Relaxed structures from a DFT study of MeSH adsorbed on bare cubic TaN(100), distorted

They can include metastable forms and reference structures, such as a clean host or a free molecule. Learned potentials proposed many of the starting structures, and made any amorphous part.

A slab (CH4N48STa48), relaxed in r2SCAN+rVV10 with the first 32 atoms held:
102
Lattice="12.4087 0 0 0 12.4087 0 0 0 26" pbc="T T F"
N 0 0 5
N 3.102 0 5
N 6.204 0 5
N 9.306 0 5
Ta 1.551 1.551 5
Ta 4.653 1.551 5
Ta 7.755 1.551 5
Ta 10.858 1.551 5
N 0 3.102 5
N 3.102 3.102 5
N 6.204 3.102 5
N 9.306 3.102 5
Ta 1.551 4.653 5
Ta 4.653 4.653 5
Ta 7.755 4.653 5
Ta 10.858 4.653 5
N 0 6.204 5
N 3.102 6.204 5
N 6.204 6.204 5
N 9.306 6.204 5
Ta 1.551 7.755 5
Ta 4.653 7.755 5
Ta 7.755 7.755 5
Ta 10.858 7.755 5
N 0 9.306 5
N 3.102 9.306 5
N 6.204 9.306 5
N 9.306 9.306 5
Ta 1.551 10.858 5
Ta 4.653 10.858 5
Ta 7.755 10.858 5
Ta 10.858 10.858 5
Ta 9.155 0.007 7.113
N 4.598 1.365 7.103
N 10.849 1.381 7.144
N 1.602 1.744 7.104
N 7.764 1.727 7.145
Ta 9.456 3.104 7.115
N 1.609 4.478 7.11
N 7.772 4.478 7.13
N 10.849 4.827 7.143
N 4.634 4.854 7.1
Ta 9.168 6.21 7.12
N 4.66 7.55 7.057
N 10.855 7.583 7.143
N 1.592 7.936 7.101
N 7.755 7.928 7.135
Ta 9.45 9.3 7.114
N 1.601 10.667 7.104
N 4.593 11.034 7.106
N 10.841 11.029 7.14
Ta 0.144 0.002 7.188
Ta 2.879 0 7.159
Ta 6.284 0.001 7.227
Ta 3.318 3.115 7.154
Ta 6.063 3.102 7.203
Ta 12.329 3.106 7.227
Ta 0.157 6.203 7.19
Ta 2.91 6.215 7.174
Ta 3.317 9.275 7.169
Ta 6.052 9.303 7.231
Ta 12.323 9.306 7.226
N 7.767 10.689 7.152
Ta 6.318 6.21 7.269
Ta 7.635 1.442 9.243
Ta 4.776 1.487 9.224
Ta 1.44 1.635 9.222
Ta 10.991 1.668 9.243
Ta 10.989 4.539 9.241
Ta 1.43 4.57 9.227
Ta 4.763 4.659 9.21
Ta 7.664 4.748 9.229
Ta 7.666 7.646 9.237
Ta 1.416 7.837 9.223
Ta 10.983 7.869 9.241
Ta 10.982 10.744 9.239
Ta 1.432 10.778 9.222
Ta 4.779 10.962 9.227
Ta 7.629 10.982 9.25
N 9.301 0.002 9.346
Ta 4.708 7.766 9.271
N 3.071 0.005 9.355
N 3.142 3.093 9.386
N 9.322 3.098 9.355
N 3.063 6.192 9.353
N 9.316 6.206 9.359
N 3.11 9.343 9.366
N 9.321 9.31 9.351
N 12.378 0.003 9.541
N 12.383 6.202 9.544
N 6.269 9.326 9.549
N 6.251 3.099 9.577
N 6.169 6.194 9.734
N 6.185 0.012 9.936
N 0.024 3.1 9.931
N 0.019 9.309 9.924
S 4.599 8.052 11.872
H 5.925 7.957 12.13
H 4.764 5.667 12.186
H 3.094 6.275 12.283
C 4.124 6.454 12.587
H 4.194 6.502 13.671

A slab (CH4N48STa48), relaxed in r2SCAN+rVV10 with the first 32 atoms held:
102
Lattice="12.4087 0 0 0 12.4087 0 0 0 26" pbc="T T F"
N 0 0 5
N 3.102 0 5
N 6.204 0 5
N 9.306 0 5
Ta 1.551 1.551 5
Ta 4.653 1.551 5
Ta 7.755 1.551 5
Ta 10.858 1.551 5
N 0 3.102 5
N 3.102 3.102 5
N 6.204 3.102 5
N 9.306 3.102 5
Ta 1.551 4.653 5
Ta 4.653 4.653 5
Ta 7.755 4.653 5
Ta 10.858 4.653 5
N 0 6.204 5
N 3.102 6.204 5
N 6.204 6.204 5
N 9.306 6.204 5
Ta 1.551 7.755 5
Ta 4.653 7.755 5
Ta 7.755 7.755 5
Ta 10.858 7.755 5
N 0 9.306 5
N 3.102 9.306 5
N 6.204 9.306 5
N 9.306 9.306 5
Ta 1.551 10.858 5
Ta 4.653 10.858 5
Ta 7.755 10.858 5
Ta 10.858 10.858 5
Ta 9.167 0.012 7.121
N 4.665 1.349 7.062
N 10.857 1.379 7.143
N 1.585 1.732 7.099
N 7.752 1.731 7.138
Ta 9.448 3.095 7.116
N 1.599 4.461 7.104
N 4.586 4.83 7.099
N 10.839 4.824 7.14
Ta 9.154 6.213 7.111
N 4.593 7.574 7.105
N 10.849 7.585 7.142
N 1.603 7.95 7.104
N 7.765 7.933 7.147
Ta 9.458 9.307 7.115
N 1.61 10.685 7.112
N 7.775 10.684 7.129
N 10.845 11.033 7.144
N 4.64 11.063 7.104
Ta 2.911 0.015 7.17
Ta 3.312 3.068 7.171
Ta 6.051 3.105 7.23
Ta 12.319 3.102 7.232
N 7.768 4.489 7.151
Ta 0.142 6.207 7.188
Ta 2.875 6.203 7.158
Ta 6.282 6.209 7.221
Ta 3.318 9.325 7.153
Ta 6.062 9.309 7.205
Ta 12.33 9.312 7.224
Ta 0.154 12.405 7.19
Ta 6.325 0.008 7.269
Ta 7.662 1.448 9.233
Ta 1.415 1.626 9.224
Ta 10.976 1.663 9.239
Ta 10.977 4.544 9.237
Ta 1.431 4.577 9.222
Ta 4.779 4.757 9.216
Ta 7.625 4.779 9.25
Ta 7.629 7.644 9.245
Ta 4.779 7.682 9.226
Ta 1.438 7.845 9.223
Ta 10.99 7.875 9.242
Ta 10.992 10.745 9.242
Ta 1.429 10.778 9.228
Ta 4.753 10.845 9.211
Ta 7.67 10.947 9.223
Ta 4.716 1.566 9.272
N 9.299 6.207 9.345
N 3.059 12.396 9.348
N 9.314 0.002 9.361
N 3.113 3.138 9.378
N 9.316 3.109 9.354
N 3.068 6.211 9.356
N 3.14 9.293 9.388
N 9.322 9.304 9.355
N 12.381 -0.001 9.546
N 12.377 6.209 9.541
N 6.262 3.13 9.555
N 6.251 9.301 9.58
N 6.16 12.386 9.69
N 0.018 3.105 9.908
N 0.022 9.306 9.937
N 6.185 6.211 9.956
S 4.555 1.554 11.884
H 3.598 3.771 11.912
H 3.248 1.21 11.994
H 5.347 3.743 12.284
C 4.386 3.264 12.469
H 4.174 3.267 13.536

A slab (CH4N48STa48), relaxed in r2SCAN+rVV10 with the first 32 atoms held:
102
Lattice="12.4087 0 0 0 12.4087 0 0 0 26" pbc="T T F"
N 0 0 5
N 3.102 0 5
N 6.204 0 5
N 9.306 0 5
Ta 1.551 1.551 5
Ta 4.653 1.551 5
Ta 7.755 1.551 5
Ta 10.858 1.551 5
N 0 3.102 5
N 3.102 3.102 5
N 6.204 3.102 5
N 9.306 3.102 5
Ta 1.551 4.653 5
Ta 4.653 4.653 5
Ta 7.755 4.653 5
Ta 10.858 4.653 5
N 0 6.204 5
N 3.102 6.204 5
N 6.204 6.204 5
N 9.306 6.204 5
Ta 1.551 7.755 5
Ta 4.653 7.755 5
Ta 7.755 7.755 5
Ta 10.858 7.755 5
N 0 9.306 5
N 3.102 9.306 5
N 6.204 9.306 5
N 9.306 9.306 5
Ta 1.551 10.858 5
Ta 4.653 10.858 5
Ta 7.755 10.858 5
Ta 10.858 10.858 5
N 4.584 1.376 7.104
N 10.838 1.375 7.142
N 1.602 1.742 7.106
Ta 9.454 3.105 7.115
N 1.587 4.471 7.092
N 7.757 4.473 7.134
N 10.854 4.825 7.144
N 4.666 4.857 7.059
Ta 9.166 6.198 7.121
N 4.639 7.55 7.105
N 10.845 7.582 7.144
N 1.609 7.926 7.112
N 7.774 7.933 7.13
Ta 9.457 9.309 7.115
N 1.602 10.664 7.103
N 7.759 10.681 7.146
N 4.596 11.04 7.104
N 10.852 11.028 7.143
Ta 9.154 12.398 7.113
Ta 0.143 -0.001 7.187
Ta 2.877 -0.001 7.157
N 7.77 1.716 7.151
Ta 3.316 3.135 7.178
Ta 6.05 3.099 7.224
Ta 12.321 3.098 7.223
Ta 0.154 6.206 7.191
Ta 2.913 6.19 7.173
Ta 3.316 9.289 7.151
Ta 6.062 9.304 7.207
Ta 12.33 9.302 7.226
Ta 6.281 12.407 7.227
Ta 6.326 6.199 7.266
Ta 4.779 1.442 9.229
Ta 7.629 1.425 9.248
Ta 1.433 1.633 9.224
Ta 10.987 1.665 9.24
Ta 10.985 4.536 9.242
Ta 1.417 4.576 9.211
Ta 7.664 4.758 9.227
Ta 7.669 7.667 9.223
Ta 1.429 7.84 9.228
Ta 4.752 7.765 9.212
Ta 10.99 7.872 9.242
Ta 10.99 10.743 9.242
Ta 1.442 10.774 9.223
Ta 4.774 10.917 9.223
Ta 7.634 10.962 9.243
Ta 4.711 4.642 9.273
N 9.301 12.404 9.345
N 3.112 3.067 9.384
N 9.32 3.097 9.351
N 3.058 6.216 9.353
N 9.313 6.202 9.359
N 3.14 9.318 9.393
N 9.32 9.311 9.357
N 3.069 12.401 9.354
N 6.261 3.074 9.542
N 12.382 6.208 9.543
N 12.38 12.406 9.542
N 6.251 9.309 9.586
N 6.161 6.226 9.689
N 0.021 3.101 9.935
N 0.023 9.31 9.933
N 6.184 12.394 9.933
S 4.697 4.497 11.884
H 4.806 3.154 12.028
H 2.351 3.909 11.953
H 2.66 5.652 12.201
C 2.981 4.643 12.459
H 2.939 4.505 13.537

A slab (CH4N48STa48), relaxed in r2SCAN+rVV10 with the first 32 atoms held:
102
Lattice="12.4087 0 0 0 12.4087 0 0 0 26" pbc="T T F"
N 0 0 5
N 3.102 0 5
N 6.204 0 5
N 9.306 0 5
Ta 1.551 1.551 5
Ta 4.653 1.551 5
Ta 7.755 1.551 5
Ta 10.858 1.551 5
N 0 3.102 5
N 3.102 3.102 5
N 6.204 3.102 5
N 9.306 3.102 5
Ta 1.551 4.653 5
Ta 4.653 4.653 5
Ta 7.755 4.653 5
Ta 10.858 4.653 5
N 0 6.204 5
N 3.102 6.204 5
N 6.204 6.204 5
N 9.306 6.204 5
Ta 1.551 7.755 5
Ta 4.653 7.755 5
Ta 7.755 7.755 5
Ta 10.858 7.755 5
N 0 9.306 5
N 3.102 9.306 5
N 6.204 9.306 5
N 9.306 9.306 5
Ta 1.551 10.858 5
Ta 4.653 10.858 5
Ta 7.755 10.858 5
Ta 10.858 10.858 5
Ta 9.148 0.01 7.113
N 4.602 1.362 7.106
N 1.606 1.731 7.106
N 7.757 1.731 7.143
Ta 9.457 3.09 7.118
N 1.612 4.47 7.102
N 7.777 4.488 7.145
N 4.597 4.848 7.106
N 10.839 4.82 7.132
Ta 9.159 6.224 7.12
N 4.611 7.58 7.11
N 10.87 7.578 7.091
N 7.745 7.931 7.141
N 1.54 7.959 7.102
Ta 9.445 9.283 7.132
N 1.554 10.651 7.112
N 7.767 10.688 7.14
N 4.598 11.035 7.107
N 10.831 11.029 7.137
Ta 2.888 12.39 7.149
Ta 6.285 0.001 7.226
N 10.848 1.372 7.152
Ta 3.323 3.105 7.156
Ta 6.061 3.11 7.192
Ta 12.329 3.096 7.221
Ta 0.14 6.205 7.219
Ta 2.894 6.229 7.154
Ta 6.286 6.206 7.229
Ta 3.292 9.304 7.155
Ta 6.051 9.311 7.192
Ta 0.135 12.406 7.212
Ta 12.262 9.297 7.281
Ta 7.624 1.437 9.241
Ta 4.763 1.468 9.224
Ta 1.428 1.621 9.227
Ta 10.981 1.659 9.249
Ta 10.987 4.525 9.234
Ta 1.434 4.571 9.223
Ta 4.762 4.739 9.224
Ta 7.619 4.769 9.246
Ta 7.611 7.641 9.247
Ta 1.489 7.719 9.207
Ta 4.764 7.676 9.224
Ta 10.955 10.78 9.224
Ta 1.467 10.888 9.21
Ta 4.772 10.933 9.221
Ta 7.625 10.971 9.241
N 9.314 3.099 9.347
N 9.289 6.196 9.348
Ta 10.916 7.858 9.286
N 3.137 9.307 9.343
N 9.268 9.334 9.33
N 3.067 0.016 9.397
N 9.292 0.006 9.354
N 3.132 3.098 9.355
N 3.065 6.184 9.413
N 6.23 3.103 9.541
N 6.22 9.306 9.543
N 12.367 0.008 9.602
N 12.377 6.187 9.558
N 0.11 9.315 9.656
N 6.178 0.002 9.922
N 0.024 3.1 9.93
N 6.18 6.203 9.936
S 10.745 8.022 11.889
H 11.319 5.688 12.138
H 9.568 6.003 12.247
H 12.058 8.167 12.178
C 10.555 6.342 12.558
H 10.616 6.373 13.643

A slab (CH4N48STa48), relaxed in rev-vdW-DF2 with the first 32 atoms held:
102
Lattice="12.4534 0 0 0 12.4534 0 0 0 26.0936" pbc="T T F"
N 0 0 5.018
N 3.113 0 5.018
N 6.226 0 5.018
N 9.339 0 5.018
Ta 1.557 1.557 5.018
Ta 4.67 1.557 5.018
Ta 7.783 1.557 5.018
Ta 10.897 1.557 5.018
N 0 3.113 5.018
N 3.113 3.113 5.018
N 6.226 3.113 5.018
N 9.339 3.113 5.018
Ta 1.557 4.67 5.018
Ta 4.67 4.67 5.018
Ta 7.783 4.67 5.018
Ta 10.897 4.67 5.018
N 0 6.226 5.018
N 3.113 6.226 5.018
N 6.226 6.226 5.018
N 9.339 6.226 5.018
Ta 1.557 7.783 5.018
Ta 4.67 7.783 5.018
Ta 7.783 7.783 5.018
Ta 10.897 7.783 5.018
N 0 9.339 5.018
N 3.113 9.339 5.018
N 6.226 9.339 5.018
N 9.339 9.339 5.018
Ta 1.557 10.897 5.018
Ta 4.67 10.897 5.018
Ta 7.783 10.897 5.018
Ta 10.897 10.897 5.018
N 4.682 1.39 7.105
N 10.868 4.844 7.149
N 10.878 7.612 7.148
N 10.868 11.078 7.149
Ta 2.964 0.018 7.168
Ta 9.169 0.007 7.179
N 10.877 1.381 7.151
N 1.559 1.732 7.161
N 7.785 1.742 7.152
Ta 3.268 3.098 7.184
Ta 9.51 3.111 7.175
Ta 12.325 3.113 7.24
N 1.569 4.496 7.163
N 7.799 4.492 7.163
N 4.647 4.841 7.15
Ta 2.953 6.229 7.166
Ta 9.168 6.229 7.167
N 4.655 7.609 7.161
N 1.562 7.959 7.162
N 7.801 7.965 7.158
Ta 3.268 9.336 7.165
Ta 9.516 9.343 7.175
Ta 12.329 9.349 7.239
N 1.579 10.732 7.171
N 7.806 10.717 7.15
N 4.654 11.069 7.155
Ta 0.103 0 7.257
Ta 6.349 0.006 7.258
Ta 6.096 3.111 7.276
Ta 0.102 6.226 7.255
Ta 6.343 6.227 7.25
Ta 6.113 9.34 7.256
Ta 1.433 1.481 9.285
Ta 7.718 1.509 9.265
Ta 10.965 1.538 9.263
Ta 4.722 1.606 9.319
Ta 1.461 4.746 9.277
Ta 4.75 4.667 9.253
Ta 7.7 4.727 9.272
Ta 10.978 4.687 9.262
Ta 1.465 7.709 9.273
Ta 7.699 7.749 9.272
Ta 4.755 7.821 9.27
Ta 10.979 7.768 9.263
Ta 4.758 10.821 9.265
Ta 7.713 10.918 9.265
Ta 10.974 10.913 9.263
Ta 1.455 10.981 9.284
N 3.095 3.137 9.401
N 9.358 3.119 9.409
N 3.108 6.232 9.44
N 3.116 9.336 9.41
N 9.362 9.335 9.416
N 3.099 12.445 9.41
N 9.322 6.232 9.454
N 9.32 12.447 9.469
N 0.017 3.116 9.621
N 6.286 3.135 9.639
N 0.027 9.341 9.619
N 6.197 12.432 9.617
N 6.192 6.234 9.717
N 6.273 9.334 9.703
N 12.406 -0.001 9.785
N 12.416 6.23 9.775
H 3.198 1.13 11.946
S 4.529 1.467 11.918
H 3.563 3.695 12.051
H 5.309 3.641 12.489
C 4.336 3.147 12.607
H 4.081 3.078 13.671

A slab (CH4N48STa48), relaxed in vdW-DF2 with the first 32 atoms held:
102
Lattice="12.7711 0 0 0 12.7711 0 0 0 26.7592" pbc="T T F"
N 0 0 5.146
N 3.193 0 5.146
N 6.385 0 5.146
N 9.578 0 5.146
Ta 1.596 1.596 5.146
Ta 4.789 1.596 5.146
Ta 7.981 1.596 5.146
Ta 11.175 1.596 5.146
N 0 3.193 5.146
N 3.193 3.193 5.146
N 6.385 3.193 5.146
N 9.578 3.193 5.146
Ta 1.596 4.789 5.146
Ta 4.789 4.789 5.146
Ta 7.981 4.789 5.146
Ta 11.175 4.789 5.146
N 0 6.385 5.146
N 3.193 6.385 5.146
N 6.385 6.385 5.146
N 9.578 6.385 5.146
Ta 1.596 7.981 5.146
Ta 4.789 7.981 5.146
Ta 7.981 7.981 5.146
Ta 11.175 7.981 5.146
N 0 9.578 5.146
N 3.193 9.578 5.146
N 6.385 9.578 5.146
N 9.578 9.578 5.146
Ta 1.596 11.175 5.146
Ta 4.789 11.175 5.146
Ta 7.981 11.175 5.146
Ta 11.175 11.175 5.146
Ta 9.506 0.144 7.334
N 4.76 1.409 7.295
N 1.645 1.762 7.321
Ta 9.634 3.052 7.337
N 1.663 4.584 7.327
N 4.727 4.989 7.319
Ta 9.5 6.505 7.329
N 4.738 7.817 7.327
N 1.649 8.149 7.33
Ta 9.664 9.459 7.329
N 1.66 10.968 7.329
N 8.05 11.077 7.337
N 4.726 11.379 7.326
N 11.275 1.445 7.371
N 7.873 1.751 7.389
Ta 3.435 3.187 7.391
Ta 6.195 3.214 7.437
N 8.028 4.687 7.36
N 11.12 4.878 7.354
Ta 0.182 6.354 7.403
Ta 2.95 6.37 7.376
N 11.26 7.812 7.388
N 7.904 8.154 7.383
Ta 3.436 9.594 7.377
Ta 6.206 9.616 7.407
N 11.12 11.284 7.352
Ta 0.185 12.738 7.402
Ta 2.957 12.76 7.387
Ta 6.429 0.019 7.519
Ta 12.727 3.18 7.515
Ta 6.441 6.411 7.503
Ta 12.722 9.561 7.505
Ta 11.31 4.633 9.541
Ta 4.943 4.953 9.53
Ta 7.84 4.956 9.548
Ta 4.939 7.896 9.548
Ta 1.454 8.082 9.549
Ta 1.45 11.045 9.549
Ta 11.326 11.012 9.541
Ta 7.858 11.329 9.53
N 9.546 0.015 9.605
Ta 7.83 1.466 9.586
Ta 4.888 1.554 9.608
Ta 1.421 1.682 9.556
Ta 11.293 1.729 9.563
N 3.189 3.195 9.597
N 9.597 3.202 9.603
Ta 1.44 4.651 9.552
N 3.184 6.396 9.588
N 9.553 6.395 9.602
Ta 7.842 7.852 9.57
Ta 11.321 8.114 9.573
N 3.202 9.566 9.588
N 9.617 9.574 9.601
Ta 4.951 11.311 9.554
N 3.164 12.758 9.591
N 6.438 3.244 9.803
N 12.736 6.361 9.788
N 6.429 9.604 9.787
N 12.728 12.75 9.789
N 0.005 3.176 10.286
N 6.373 6.408 10.307
N 0.018 9.565 10.297
N 6.406 12.745 10.258
S 4.59 1.558 12.323
H 3.255 1.287 12.361
H 3.728 3.854 12.377
H 5.446 3.736 12.858
C 4.456 3.296 12.963
H 4.17 3.265 14.012

A slab (CH4N48STa48), relaxed in RPBE with the first 32 atoms held:
102
Lattice="12.5552 0 0 0 12.5552 0 0 0 26.3068" pbc="T T F"
N 0 0 5.059
N 3.139 0 5.059
N 6.277 0 5.059
N 9.416 0 5.059
Ta 1.569 1.569 5.059
Ta 4.708 1.569 5.059
Ta 7.846 1.569 5.059
Ta 10.986 1.569 5.059
N 0 3.139 5.059
N 3.139 3.139 5.059
N 6.277 3.139 5.059
N 9.416 3.139 5.059
Ta 1.569 4.708 5.059
Ta 4.708 4.708 5.059
Ta 7.846 4.708 5.059
Ta 10.986 4.708 5.059
N 0 6.277 5.059
N 3.139 6.277 5.059
N 6.277 6.277 5.059
N 9.416 6.277 5.059
Ta 1.569 7.846 5.059
Ta 4.708 7.846 5.059
Ta 7.846 7.846 5.059
Ta 10.986 7.846 5.059
N 0 9.416 5.059
N 3.139 9.416 5.059
N 6.277 9.416 5.059
N 9.416 9.416 5.059
Ta 1.569 10.986 5.059
Ta 4.708 10.986 5.059
Ta 7.846 10.986 5.059
Ta 10.986 10.986 5.059
Ta 9.275 0.005 7.216
N 4.706 1.377 7.168
N 10.974 1.396 7.226
N 1.604 1.746 7.19
N 7.849 1.748 7.218
Ta 9.556 3.135 7.21
N 1.611 4.524 7.192
N 7.861 4.543 7.23
N 4.653 4.884 7.189
N 10.966 4.88 7.223
Ta 2.928 6.277 7.248
Ta 9.27 6.285 7.207
N 4.656 7.666 7.194
N 10.974 7.678 7.224
N 1.614 8.033 7.192
N 7.859 8.023 7.228
Ta 3.338 9.428 7.244
Ta 9.562 9.418 7.213
N 1.618 10.815 7.201
N 7.864 10.811 7.211
N 4.691 11.18 7.194
N 10.969 11.16 7.226
Ta 2.954 0.011 7.256
Ta 6.383 0.009 7.325
Ta 3.338 3.115 7.262
Ta 6.134 3.137 7.312
Ta 12.469 3.137 7.292
Ta 0.132 6.28 7.274
Ta 6.357 6.282 7.287
Ta 6.147 9.416 7.286
Ta 12.477 9.421 7.29
Ta 0.137 12.552 7.273
Ta 7.759 1.471 9.33
Ta 1.44 1.64 9.329
Ta 11.109 1.677 9.341
Ta 1.458 4.631 9.328
Ta 11.11 4.598 9.341
Ta 4.823 4.801 9.324
Ta 7.718 4.829 9.346
Ta 7.723 7.747 9.345
Ta 4.821 7.792 9.332
Ta 1.465 7.928 9.33
Ta 11.115 7.961 9.344
Ta 1.456 10.909 9.335
Ta 11.118 10.876 9.344
Ta 4.808 10.969 9.322
Ta 7.764 11.064 9.325
Ta 4.778 1.579 9.402
N 9.414 0 9.491
N 9.435 3.142 9.483
N 3.154 3.166 9.514
N 3.103 6.283 9.491
N 9.4 6.281 9.475
N 3.179 9.406 9.529
N 9.435 9.414 9.49
N 3.092 12.542 9.471
N 6.333 3.168 9.677
N 12.532 6.28 9.662
N 6.317 9.412 9.715
N 12.535 12.552 9.67
N 6.248 12.527 9.799
N 0.021 3.14 10.015
N 6.251 6.287 10.023
N 0.024 9.414 10.026
S 4.7 1.45 12.113
H 3.5 0.822 12.238
H 3.344 3.47 12.407
C 4.198 3.021 12.923
H 5.066 3.688 12.864
H 3.964 2.819 13.975
